Relaxed structures: amorphous SiO2/HfO2 with an oxide layer of 75% Ta and 25% Nd

Each slab has the added oxide between SiO2 below and HfO2 above. Learned potentials melted, quenched and relaxed it. DFT then relaxed only its middle, for up to 12 steps.

A slab (Hf24Nd2O114Si24Ta6), relaxed in r2SCAN:
170
Lattice="10.5 0 0 0 10.5 0 0 0 30" pbc="T T F"
O 8.519 3.264 5.548
O 7.074 5.351 5.478
O 4.987 6.878 5.638
O 9.658 9.838 5.669
O 0.181 1.954 5.817
O 0.359 4.674 5.829
O 10.15 7.222 5.84
O 5.812 2.971 5.916
O 2.232 6.563 5.907
O 7.643 7.976 5.918
O 3.707 4.437 5.952
Si 7.146 3.866 6.146
Si 6.57 6.749 6.128
Si 9.993 3.36 6.24
Si 3.713 6.039 6.3
Si 9.18 8.419 6.345
Si 0.732 6.16 6.409
Si 0.029 0.477 6.468
O 3.584 1.677 6.561
Si 4.358 3.107 6.649
O 1.559 10.446 6.677
Si 2.772 0.63 7.519
O 6.54 6.491 7.716
O 7.267 3.893 7.771
O 9.779 0.637 7.913
O 9.819 3.483 7.851
O 3.912 6.239 7.904
O 0.684 6.24 8.039
O 9.44 8.628 7.964
O 3.672 9.899 8.121
O 4.418 3.445 8.22
O 2.139 1.494 8.747
Si 8.556 4.02 8.726
Si 5.299 6.483 8.728
O 8.817 5.601 9.049
Si 9.726 9.904 8.989
O 5.186 7.989 9.31
Si 4.754 9.542 9.304
O 5.89 0.131 9.429
Si 10.287 6.204 9.406
Si 4.506 3.988 9.745
O 0.701 9.937 9.682
O 5.489 5.314 9.809
O 8.649 0.107 9.976
Si 1.3 0.934 10.028
O 8.305 2.965 9.972
O 3.023 4.609 10.021
O 9.926 7.523 10.339
O 0.077 1.895 10.462
O 0.564 5.266 10.475
Si 8.995 1.618 10.568
O 4.935 2.926 10.828
O 4.054 9.676 10.823
Si 1.997 4.984 11.16
O 2.171 0.795 11.38
Nd 5.757 0.972 11.512
Si 9.565 7.676 11.93
Si 2.958 10.013 11.946
O 8.394 1.327 12.071
O 2.526 6.218 12.117
O 1.865 3.732 12.181
O 9.482 9.259 12.222
O 2.023 8.788 12.289
O 8.223 6.859 12.423
O 6.891 9.72 12.553
Si 8.335 10.275 12.77
O 0.21 7.05 12.894
Si 1.799 7.367 13.023
O 3.825 0.065 13.2
Ta 2.597 3.624 13.911
O 4.408 3.561 14.067
Ta 7.703 6.183 14.138
O 7.526 4.402 14.207
O 8.809 0.069 14.313
O 5.851 1.125 14.265
Si 4.675 0.096 14.612
O 1.744 2.124 14.617
O 2.256 7.539 14.555
O 1.949 5.022 14.867
O 6.153 6.729 14.965
O 5.086 9.084 15.022
O 8.944 6.909 15.358
Nd 6.068 2.929 15.548
O 9.507 2.413 15.79
O 3.803 0.607 15.889
Ta 9.022 0.586 16.071
Ta 4.95 7.658 16.249
Hf 1.916 6.508 16.253
O 4.002 5.983 16.423
O 0.46 0.2 16.515
Hf 2.17 1.606 16.464
O 0.196 5.264 16.582
O 7.304 0.833 16.721
O 3.395 3.208 16.815
Si 9.306 7.551 16.811
O 7.859 4.105 16.92
O 8.651 9.082 16.897
O 0.394 7.858 17.038
O 3.299 8.381 17.024
Ta 9.926 3.733 17.119
O 0.897 2.735 17.811
O 5.858 8.227 17.795
O 8.656 6.619 17.992
O 5.762 3.101 18.16
Hf 3.918 4.486 18.217
O 2.301 0.552 18.323
O 9.195 0.785 18.346
O 2.31 5.757 18.267
O 5.731 5.579 18.399
Hf 0.415 9.84 18.396
O 5.53 0.19 18.595
Hf 3.76 9.605 18.641
Hf 7.479 9.841 18.628
Ta 7.228 4.302 18.695
O 9.208 3.864 18.931
O 1.827 8.701 19.252
O 9.459 8.883 19.362
O 3.713 2.992 19.666
Hf 5.497 1.747 19.86
Hf 2.237 6.88 19.928
Hf 5.679 6.997 19.89
Hf 9.049 7.069 19.933
Hf 1.995 1.904 19.979
Hf 9.277 2.021 20.021
O 4.091 8.172 19.971
O 7.2 8.265 19.989
O 7.27 2.951 20.099
O 0.417 0.461 20.275
O 7.427 0.489 20.33
O 3.926 5.657 20.348
O 7.44 5.655 20.298
O 0.358 6.2 20.326
O 3.811 0.494 20.415
O 0.465 2.987 20.486
O 2.134 1.61 22.029
O 5.639 1.607 22.029
O 9.137 1.609 22.032
O 2.134 6.861 22.031
O 5.638 6.857 22.026
O 9.139 6.858 22.026
O 2.137 4.331 22.226
O 5.637 4.329 22.219
O 9.138 4.33 22.228
O 2.136 9.582 22.228
O 5.638 9.579 22.222
O 9.136 9.581 22.223
Hf 0.385 0.196 22.515
Hf 3.888 0.194 22.512
Hf 7.387 0.196 22.513
Hf 0.388 5.446 22.515
Hf 3.887 5.445 22.51
Hf 7.388 5.444 22.509
Hf 2.137 2.858 23.615
Hf 5.637 2.859 23.612
Hf 9.136 2.858 23.619
Hf 2.136 8.109 23.616
Hf 5.638 8.107 23.612
Hf 9.136 8.108 23.612
O 0.387 1.564 23.99
O 3.886 1.562 23.984
O 7.387 1.564 23.988
O 0.387 4.006 24.042
O 3.888 4.004 24.037
O 7.383 4.006 24.039
O 0.385 6.813 23.989
O 3.889 6.811 23.985
O 7.388 6.813 23.982
O 0.384 9.256 24.04
O 3.888 9.253 24.039
O 7.386 9.255 24.04

A slab (Hf24Nd2O114Si24Ta6), relaxed in r2SCAN:
170
Lattice="10.5 0 0 0 10.5 0 0 0 30" pbc="T T F"
O 1.726 0.815 5.45
O 8.563 4.352 5.504
O 4.494 1.259 5.649
O 8.873 7.211 5.583
O 9.904 9.843 5.571
O 7.326 1.817 5.774
O 9.898 2.016 5.808
O 2.766 3.223 5.831
Si 0.227 0.651 6.112
Si 2.967 1.622 6.142
O 5.592 3.574 6.055
O 6.58 5.995 6.112
Si 8.563 2.838 6.189
Si 8.208 5.837 6.16
Si 5.797 2.002 6.317
O 1.761 5.754 6.336
Si 9.53 8.482 6.399
Si 2.728 4.519 6.785
Si 5.654 4.928 6.921
O 4.114 5.325 7.046
O 0.451 7.987 6.953
Si 1.43 6.865 7.487
O 8.553 8.902 7.612
O 0.432 0.506 7.728
O 2.876 1.287 7.736
O 8.64 5.703 7.73
O 8.455 3.114 7.803
O 5.712 1.647 7.888
O 4.408 9.645 7.991
O 2.737 7.598 8.117
O 2.188 3.916 8.2
O 6.353 4.644 8.367
Si 7.969 4.474 8.577
Si 5.334 0.304 8.708
Si 1.719 0.686 8.711
O 0.811 6.047 8.739
Si 3.324 8.842 8.896
O 6.681 10.021 9.03
Si 8.082 9.222 9.11
O 2.012 9.726 9.231
Si 1.864 4.965 9.441
O 9.167 10.124 9.889
O 1.435 1.627 9.984
O 7.784 7.861 10.027
O 4.539 0.744 10.065
O 8.434 4.489 10.091
O 3.263 5.518 10.091
O 3.911 8.748 10.415
O 1.079 4.309 10.66
O 9.102 2.114 10.756
O 5.481 6.787 10.789
Si 9.116 0.573 11.194
Si 4.044 10.176 11.197
Si 6.963 7.244 11.329
Si 8.599 3.528 11.391
Si 4.191 5.989 11.356
Si 1.422 1.188 11.529
O 2.612 0.157 11.857
O 0.087 0.334 11.935
O 7.915 0.255 12.182
O 7.272 3.338 12.23
Si 0.854 4.001 12.212
O 7.449 5.934 12.18
O 4.791 4.762 12.291
O 9.765 4.058 12.413
O 3.259 6.796 12.405
O 5.048 10.152 12.411
O 1.438 2.484 12.494
O 6.896 8.384 12.455
Ta 6.38 4.733 13.313
O 1.695 4.84 13.295
Si 7.685 9.535 13.266
Si 2.337 6.355 13.685
O 4.046 2.05 13.795
O 9.093 9.092 13.814
O 1.171 7.399 13.875
Ta 4.744 0.445 14.142
Nd 0.719 9.541 14.097
O 6.703 10.142 14.45
O 6.488 3.343 14.671
O 6.168 6.034 14.679
O 3.253 9.967 14.666
O 3.192 6.056 15.027
Nd 2.293 2.951 15.231
O 0.419 1.429 15.36
O 5.156 0.712 16.07
O 0.307 9.414 16.346
O 4.267 3.235 16.383
Ta 6.026 2.894 16.484
O 1.505 4.652 16.462
O 8.113 8.725 16.515
Hf 5.73 6.518 16.614
O 2.537 8.069 16.555
O 5.352 8.636 16.554
Ta 6.83 10.029 16.644
O 7.496 1.375 16.7
O 2.477 1.053 16.838
Hf 3.514 9.725 16.779
Ta 2.408 6.19 16.923
O 6.65 4.654 16.972
Ta 0.467 0.734 17.109
O 8.991 6.169 17.3
Hf 9.755 7.961 17.448
O 4.12 5.954 17.649
O 9.425 0.272 18.171
O 0.999 6.763 18.19
O 0.819 2.315 18.362
O 6.592 6.773 18.433
O 6.205 2.619 18.492
O 4.116 10.464 18.514
Hf 7.97 5.155 18.635
O 1.427 10.22 18.645
O 6.707 10.176 18.554
O 8.828 3.292 18.94
Hf 7.906 1.431 19.005
Hf 2.765 1.46 19.08
O 3.556 3.279 19.235
O 9.637 8.368 19.35
O 4.248 8.254 19.969
Hf 0.034 2.996 20.138
O 9.101 5.744 20.101
Hf 0.096 10.044 20.142
Hf 5.204 2.971 20.223
Hf 0.352 6.619 20.186
Hf 5.594 6.91 20.203
Hf 5.268 10.02 20.159
O 6.289 4.835 20.421
O 9.368 1.271 20.457
O 4.127 1.205 20.608
O 6.656 1.337 20.65
O 1.149 4.769 20.587
O 1.397 1.416 20.667
O 6.695 8.424 20.728
O 1.233 8.395 20.758
O 0.172 3.104 22.317
O 5.421 3.104 22.323
O 0.17 6.605 22.319
O 5.419 6.606 22.323
O 0.169 10.103 22.318
O 5.418 10.105 22.324
O 2.7 3.105 22.517
O 7.949 3.105 22.52
O 2.698 6.604 22.517
O 7.947 6.608 22.521
O 2.697 10.105 22.518
O 7.946 10.106 22.521
Hf 1.586 1.355 22.801
Hf 6.835 1.356 22.809
Hf 1.587 4.853 22.802
Hf 6.837 4.856 22.807
Hf 1.585 8.354 22.802
Hf 6.833 8.356 22.811
Hf 4.172 3.103 23.907
Hf 9.424 3.104 23.905
Hf 4.17 6.603 23.908
Hf 9.423 6.605 23.905
Hf 4.169 10.104 23.908
Hf 9.422 10.104 23.905
O 0.217 1.355 24.273
O 3.025 1.355 24.331
O 5.466 1.354 24.28
O 8.277 1.356 24.334
O 0.218 4.853 24.273
O 3.026 4.854 24.331
O 5.467 4.854 24.278
O 8.278 4.857 24.333
O 0.217 8.355 24.276
O 3.025 8.354 24.329
O 5.465 8.354 24.283
O 8.278 8.357 24.334

A slab (Hf24Nd2O114Si24Ta6), relaxed in r2SCAN:
170
Lattice="10.5 0 0 0 10.5 0 0 0 30" pbc="T T F"
O 9.453 1.031 5.415
O 2.692 1.472 5.427
O 0.976 9.902 5.407
O 3.265 4.152 5.649
O 9.105 8.671 5.613
O 3.424 9.337 5.6
O 4.354 6.725 5.673
O 8.498 3.562 5.796
Si 9.963 10.041 5.926
O 0.69 3.065 6.045
Si 2.359 10.477 6.022
O 5.934 4.643 6.085
O 8.193 6.123 6.14
Si 9.647 2.476 6.21
Si 2.338 2.895 6.177
Si 4.397 5.188 6.288
Si 4.208 8.184 6.42
Si 7.524 4.675 6.525
Si 8.807 7.499 6.746
O 5.645 8.907 6.698
O 9.979 10.101 7.548
O 10.143 7.243 7.61
O 2.252 0.192 7.654
O 2.799 2.696 7.734
O 9.347 2.107 7.773
O 3.351 7.867 7.773
O 7.481 0.161 7.9
O 3.961 5.355 7.856
O 7.769 8.031 7.853
Si 6.704 9.219 7.883
O 7.533 4.379 8.111
Si 9.003 0.622 8.33
Si 2.952 1.328 8.598
Si 3.072 6.487 8.608
O 1.5 6.109 8.742
O 4.458 0.77 8.862
Si 0.481 7.396 8.956
O 5.856 9.076 9.255
O 1.334 8.756 9.382
Si 7.343 4.316 9.714
O 8.875 0.7 9.955
O 2.102 1.016 9.971
Si 5.129 10.295 10.004
O 6.031 5.168 10.118
O 3.724 6.547 10.084
O 9.9 7.329 10.13
O 7.219 2.766 10.169
O 8.632 4.891 10.518
Si 7.645 1.366 10.844
O 6.264 0.503 10.903
Si 4.698 5.576 10.947
O 3.892 9.672 10.897
Ta 2.03 9.8 10.88
O 3.97 4.205 11.396
Si 10.194 7.729 11.669
O 1.284 8.152 11.903
Si 8.777 5.321 12.079
O 9.273 8.899 12.18
O 4.997 6.447 12.28
O 8.123 1.473 12.399
O 10.128 6.213 12.364
O 1.574 0.151 12.5
O 7.582 6.309 12.459
O 2.696 2.452 12.813
O 0.054 2.23 12.89
Si 3.424 3.894 12.916
O 8.703 4.024 13.017
Si 1.462 1.57 13.321
Si 6.246 6.735 13.274
Si 9.032 2.482 13.36
O 2.46 5.057 13.409
O 6.36 8.277 13.632
O 4.71 3.704 13.898
Nd 1.665 6.972 14.069
Nd 8.164 9.373 14.078
O 6.177 5.782 14.585
O 9.901 7.584 14.724
O 1.46 1.341 14.909
O 8.74 2.14 14.887
Si 5.363 4.484 15.164
O 2.71 8.285 15.688
O 7.185 0.055 15.893
O 6.321 3.508 15.999
O 4.174 5.106 16.084
O 1.275 5.76 16.063
O 8.733 4.888 16.198
Ta 9.114 6.711 16.172
O 7.678 7.921 16.307
Hf 8.136 3.054 16.655
Hf 1.335 1.703 16.846
O 2.479 3.279 17.071
Ta 2.589 5.162 17.144
O 10.132 2.523 17.309
O 1.548 10.187 17.327
Ta 2.895 8.748 17.42
Ta 7.534 9.638 17.396
O 4.62 9.53 17.59
O 9.307 9.997 17.588
O 10.001 7.141 17.67
O 3.632 6.892 17.916
O 6.74 0.42 18.644
O 7.935 2.747 18.689
O 1.62 5.235 18.878
O 6.691 8.315 18.922
O 1.292 1.525 19.049
O 6.516 5.262 18.962
O 1.537 8.175 18.956
Hf 0.254 10.054 19.17
O 9.55 4.772 19.291
Hf 5.291 6.687 19.332
Hf 10.087 2.799 19.5
O 3.108 10.118 19.514
Ta 5.144 10.062 19.491
Hf 10.404 6.584 19.565
O 9.392 0.854 19.936
O 9.557 8.575 19.896
O 3.482 3.247 20.054
O 4.784 1.137 20.381
O 4.617 8.476 20.413
Hf 7.437 1.609 20.461
Hf 7.733 4.737 20.533
O 3.718 6.275 20.542
Hf 2.71 1.498 20.564
Hf 2.473 4.746 20.681
Hf 7.787 8.2 20.745
Hf 2.61 8.298 20.714
O 8.874 6.471 20.908
O 6.699 10.055 21.045
O 8.847 3.049 21.051
O 1.12 3.1 21.087
O 6.387 3.204 21.134
O 6.419 6.645 21.116
O 1.226 6.662 21.138
O 1.261 9.997 21.092
O 2.381 1.358 22.774
O 7.632 1.357 22.776
O 2.381 4.852 22.773
O 7.63 4.854 22.777
O 2.379 8.357 22.77
O 7.628 8.355 22.775
O 5.103 1.353 22.964
O 10.353 1.361 22.971
O 5.102 4.85 22.969
O 10.351 4.856 22.968
O 5.101 8.351 22.967
O 10.351 8.357 22.97
Hf 0.97 3.108 23.259
Hf 6.22 3.102 23.257
Hf 0.965 6.606 23.254
Hf 6.216 6.602 23.258
Hf 0.967 10.108 23.256
Hf 6.218 10.103 23.257
Hf 3.635 1.352 24.358
Hf 8.883 1.357 24.361
Hf 3.632 4.849 24.358
Hf 8.883 4.854 24.361
Hf 3.63 8.351 24.355
Hf 8.88 8.355 24.36
O 2.34 3.106 24.734
O 7.589 3.106 24.734
O 2.335 6.607 24.726
O 7.585 6.608 24.733
O 2.337 10.103 24.73
O 7.586 10.106 24.732
O 4.782 3.098 24.783
O 10.032 3.108 24.787
O 4.777 6.6 24.782
O 10.028 6.604 24.783
O 4.779 10.102 24.779
O 10.028 10.107 24.782

A slab (Hf24Nd2O114Si24Ta6), relaxed in r2SCAN:
170
Lattice="10.5 0 0 0 10.5 0 0 0 30" pbc="T T F"
O 9.097 1.572 5.358
O 8.231 4.339 5.446
O 7.171 6.848 5.448
O 8.261 9.441 5.503
O 0.413 10.182 5.747
Si 9.341 0.075 6.009
Si 8.939 3.014 6.149
O 5.529 4.785 6.118
Si 7.1 5.345 6.128
Si 7.196 8.347 6.136
O 3.192 10.084 6.099
O 5.653 8.899 6.153
O 5.599 0.946 6.332
O 2.897 3.779 6.571
O 10.487 3.394 6.66
Si 4.717 10.113 6.719
Si 1.708 10.411 6.731
O 1.726 1.472 7.169
O 7.702 2.66 7.173
Si 1.526 3.075 7.234
Si 4.393 4.19 7.176
Si 6.295 1.896 7.47
O 9.164 0.213 7.626
O 7.541 5.536 7.688
O 7.702 8.119 7.665
O 5.116 2.912 7.872
O 1.435 9.415 7.987
O 4.487 10.1 8.328
O 4.138 5.215 8.409
Si 7.386 6.855 8.632
O 6.744 0.899 8.662
O 1.603 3.578 8.768
Si 8.28 0.438 8.947
O 5.848 6.997 9.13
Si 1.47 9.395 9.62
O 9.123 1.623 9.656
Si 4.96 5.763 9.713
O 8.34 6.629 9.895
Si 4.392 10.241 9.929
O 8.148 9.684 9.977
O 0.771 7.995 10.057
O 5.968 4.566 10.165
O 0.718 0.182 10.267
O 2.965 9.5 10.274
O 4.438 1.284 10.422
Si 1.614 3.822 10.35
O 1.181 5.36 10.614
O 5.57 9.364 10.594
Si 10.291 1.415 10.752
O 0.552 2.799 11.001
O 3.048 3.475 10.991
O 4.147 6.354 11.005
Si 0.785 6.821 11.184
Si 7.063 9.427 11.178
Si 8.248 6.641 11.519
O 7.665 2.83 11.593
Si 6.546 4.008 11.581
Si 3.997 2.304 11.658
O 9.831 6.701 11.929
O 7.483 8.037 11.937
O 9.558 1.064 12.145
O 7.374 5.374 12.119
O 7.084 0.204 12.17
O 5.259 3.226 12.229
O 1.967 7.278 12.215
Si 8.029 1.489 12.444
Si 3.601 7.067 12.384
O 3.302 1.369 12.741
O 4.26 8.416 12.948
O 3.696 6.074 13.701
Nd 2.618 9.96 13.739
O 0.25 9.415 13.845
O 7.89 1.785 14.006
O 9.296 6.498 14.751
O 6.306 3.745 14.932
O 0.737 4.716 14.876
Ta 2.39 5.604 15.061
O 1.403 7.357 15.115
Ta 10.045 8.311 15.095
O 3.446 3.98 15.22
Nd 5.618 7.813 15.545
O 8.194 8.847 15.503
O 2.876 0.721 15.658
Ta 7.798 2.575 15.684
Si 9.913 5.303 15.653
O 3.66 8.717 15.708
O 8.948 4.017 15.854
Ta 4.986 3.822 16.252
O 8.561 1.105 16.529
O 2.836 6.125 16.769
O 0.183 8.944 16.756
O 6.339 2.401 16.969
Hf 2.258 8.123 17.01
O 5.387 5.472 17.069
O 10.292 5.928 17.08
O 6.132 9.211 17.187
Hf 8.039 9.81 17.305
Ta 2.835 1.032 17.421
O 4.024 2.665 17.515
O 1.272 1.932 17.645
O 2.008 9.924 18.155
O 3.859 8.078 18.477
O 8.816 8.42 18.579
O 4.434 0.485 18.735
O 1.264 7.466 18.827
O 7.033 0.413 18.876
O 9.527 3.945 18.931
O 6.836 4.021 18.922
O 1.566 4.194 18.897
O 9.81 0.569 19.017
Hf 5.705 2.173 18.983
Hf 0.216 5.652 19.023
O 6.321 7.463 19.154
Hf 0.174 9.273 19.242
Hf 0.259 2.433 19.322
Hf 5.513 5.569 19.269
Ta 5.264 9.244 19.266
O 4.495 3.591 19.831
O 3.876 5.976 20.304
O 9.15 6.012 20.282
Hf 2.718 7.691 20.433
Hf 7.959 7.669 20.438
Hf 8.128 4.056 20.463
Hf 2.727 4.188 20.524
Hf 8.244 0.548 20.564
O 4.176 9.046 20.741
O 6.693 2.196 20.814
O 9.237 2.317 20.797
O 1.53 2.487 20.845
O 9.252 9.257 20.831
O 6.674 9.364 20.825
O 6.708 5.7 20.924
O 1.403 5.848 20.896
O 1.339 9.132 20.855
O 2.591 0.553 22.57
O 7.843 0.561 22.577
O 2.593 4.057 22.572
O 7.843 4.051 22.577
O 2.592 7.555 22.575
O 7.842 7.555 22.576
O 0.064 0.555 22.766
O 5.315 0.556 22.766
O 0.065 4.056 22.768
O 5.315 4.054 22.77
O 0.064 7.556 22.769
O 5.316 7.554 22.771
Hf 1.179 2.306 23.052
Hf 6.432 2.305 23.062
Hf 1.18 5.806 23.058
Hf 6.429 5.804 23.06
Hf 1.18 9.306 23.056
Hf 6.429 9.307 23.057
Hf 3.843 0.554 24.156
Hf 9.095 0.555 24.16
Hf 3.843 4.053 24.158
Hf 9.095 4.054 24.161
Hf 3.844 7.554 24.159
Hf 9.094 7.555 24.16
O 2.549 2.306 24.525
O 7.8 2.308 24.54
O 2.549 5.806 24.533
O 7.8 5.806 24.533
O 2.549 9.309 24.531
O 7.8 9.309 24.531
O 4.99 2.303 24.584
O 10.243 2.304 24.581
O 4.991 5.803 24.584
O 10.241 5.805 24.584
O 4.99 9.305 24.581
O 10.241 9.305 24.584

A slab (Hf24Nd2O114Si24Ta6), relaxed in r2SCAN:
170
Lattice="10.5 0 0 0 10.5 0 0 0 30" pbc="T T F"
O 8.393 4.509 5.273
O 8.244 7.063 5.263
O 7.973 9.884 5.347
O 0.347 5.81 5.484
O 7.394 2.097 5.615
O 5.726 4.216 5.748
O 3.001 4.612 5.777
Si 9.213 5.822 5.799
O 9.852 1.128 5.951
Si 8.248 0.815 6.123
Si 7.237 3.66 6.051
Si 8.273 8.459 6.104
O 0.649 3.451 6.194
Si 1.443 4.853 6.287
O 4.195 2.248 6.384
Si 4.308 3.884 6.471
O 9.821 8.393 6.541
Si 0.405 1.994 6.831
O 1.873 1.411 7.082
O 9.158 5.789 7.426
O 1.326 9.439 7.351
Si 3.43 1.327 7.471
O 7.431 8.527 7.519
O 3.8 10.243 7.576
O 7.784 0.582 7.677
O 7.485 3.846 7.664
O 1.698 5.361 7.818
Si 0.031 8.687 7.944
O 4.382 4.26 8.075
O 3.086 7.684 8.138
O 10.147 2.132 8.227
Si 2.68 9.255 8.199
Si 8.338 4.94 8.522
Si 7.905 9.722 8.558
Si 1.965 6.646 8.757
O 0.535 7.417 8.814
O 3.798 1.893 8.944
O 9.495 9.501 8.888
O 1.791 3.4 9.121
Si 3.428 3.446 9.216
Si 0.206 3.139 9.42
O 9.591 4.308 9.38
O 7.494 5.725 9.637
O 2.412 9.511 9.808
O 7.086 9.879 9.912
O 2.406 6.057 10.154
O 3.805 3.799 10.718
O 0.261 2.736 10.999
Si 7.042 6.117 11.149
O 6.538 7.65 11.064
Si 7.145 9.106 11.332
Si 1.944 9.356 11.355
O 0.533 10.094 11.547
O 5.78 5.215 11.552
Si 2.019 6.221 11.715
O 1.762 7.809 11.897
O 8.63 9.093 11.936
Si 4.375 4.603 11.98
O 0.818 5.183 12.071
O 8.117 6.051 12.348
O 6.096 9.873 12.303
O 3.079 10.076 12.293
Si 0.392 3.627 12.351
O 3.356 5.76 12.492
O 7.069 2.443 12.622
Si 9.849 9.901 12.648
O 9.272 0.864 13.021
O 9.472 3.517 13.125
O 4.515 3.556 13.201
Si 8.506 2.22 13.363
O 1.479 2.94 13.356
Ta 4.612 10.017 13.396
O 10.48 9.142 13.908
Ta 6.068 3.122 14.191
Ta 8.051 6.362 14.29
O 6.778 4.816 14.37
O 7.324 8.015 14.362
O 5.084 0.963 14.46
O 4.405 8.591 14.481
O 9.884 6.561 14.586
O 7.892 2.32 14.87
Si 1.512 2.623 14.938
O 2.676 1.581 15.39
O 0.268 1.715 15.513
Hf 0.449 8.017 15.488
O 1.642 3.982 15.804
O 2.2 6.893 15.809
O 2.07 9.527 15.902
O 5.519 2.902 16.017
O 7.828 6.395 16.333
Hf 3.608 8.241 16.468
Hf 4.385 1.28 16.625
Nd 6.909 8.636 16.612
Ta 1.16 0.487 16.738
O 5.048 6.865 16.744
O 10.216 9.503 16.651
O 4.814 9.835 16.784
O 7.945 0.119 16.946
Hf 1.738 5.358 17.136
Nd 7.614 2.335 17.156
O 0.154 6.649 17.254
O 9.289 4.115 17.421
O 2.638 1.272 17.825
Hf 8.898 6.028 17.94
O 9.974 1.681 18.038
O 5.518 1.573 18.226
O 3.438 5.1 18.284
Hf 9.273 10.138 18.447
O 3.242 7.796 18.489
O 8.565 8.085 18.509
Ta 5.085 6.302 18.59
O 0.901 10.333 18.599
O 6.574 5.119 18.768
O 1.077 4.45 18.922
O 6.085 7.824 18.99
Ta 9.974 3.271 19.17
O 7.28 10.33 19.326
O 8.127 2.701 19.535
O 9.081 5.08 19.807
Hf 2.18 0.892 19.896
O 3.854 10.28 19.909
Hf 5.703 0.739 20.053
O 2.921 2.735 20.203
Hf 2.755 4.672 20.271
Hf 7.529 8.509 20.348
O 4.398 6.095 20.449
Hf 7.25 4.181 20.505
Hf 2.842 8.237 20.452
O 9.314 9.786 20.462
O 0.315 2.346 20.63
O 5.753 2.74 20.665
O 1.673 6.543 20.92
O 1.564 9.628 20.918
O 5.944 9.389 21.246
O 6.971 6.875 21.632
O 9.242 7.87 21.907
O 8.669 3.885 22.06
O 3.647 4.375 22.226
O 6.278 0.993 22.335
O 6.175 4.44 22.345
Hf 10.072 9.905 22.3
O 3.664 0.995 22.386
O 8.985 1.098 22.363
O 3.715 7.845 22.35
O 0.893 4.468 22.569
Hf 0.223 6.464 22.551
Hf 5.155 2.722 22.721
Hf 10.322 2.666 22.828
Hf 5.261 6.255 22.752
O 0.965 0.809 22.893
O 0.987 8.412 23.099
Hf 5.061 9.934 23.064
Hf 7.836 7.676 23.423
O 5.86 8.203 23.553
Hf 7.747 4.368 23.747
O 9.139 6.101 23.759
Hf 7.615 1.055 23.9
Hf 2.441 4.471 23.871
O 8.575 9.576 23.862
Hf 2.54 1.191 24.032
Hf 2.681 7.817 24.008
O 6.508 2.807 24.23
O 6.71 6.042 24.249
O 3.788 2.792 24.262
O 3.866 6.083 24.27
O 1.411 6.226 24.312
O 8.984 2.725 24.381
O 1.31 2.801 24.434
O 3.242 9.772 24.457
O 5.998 0.112 24.639
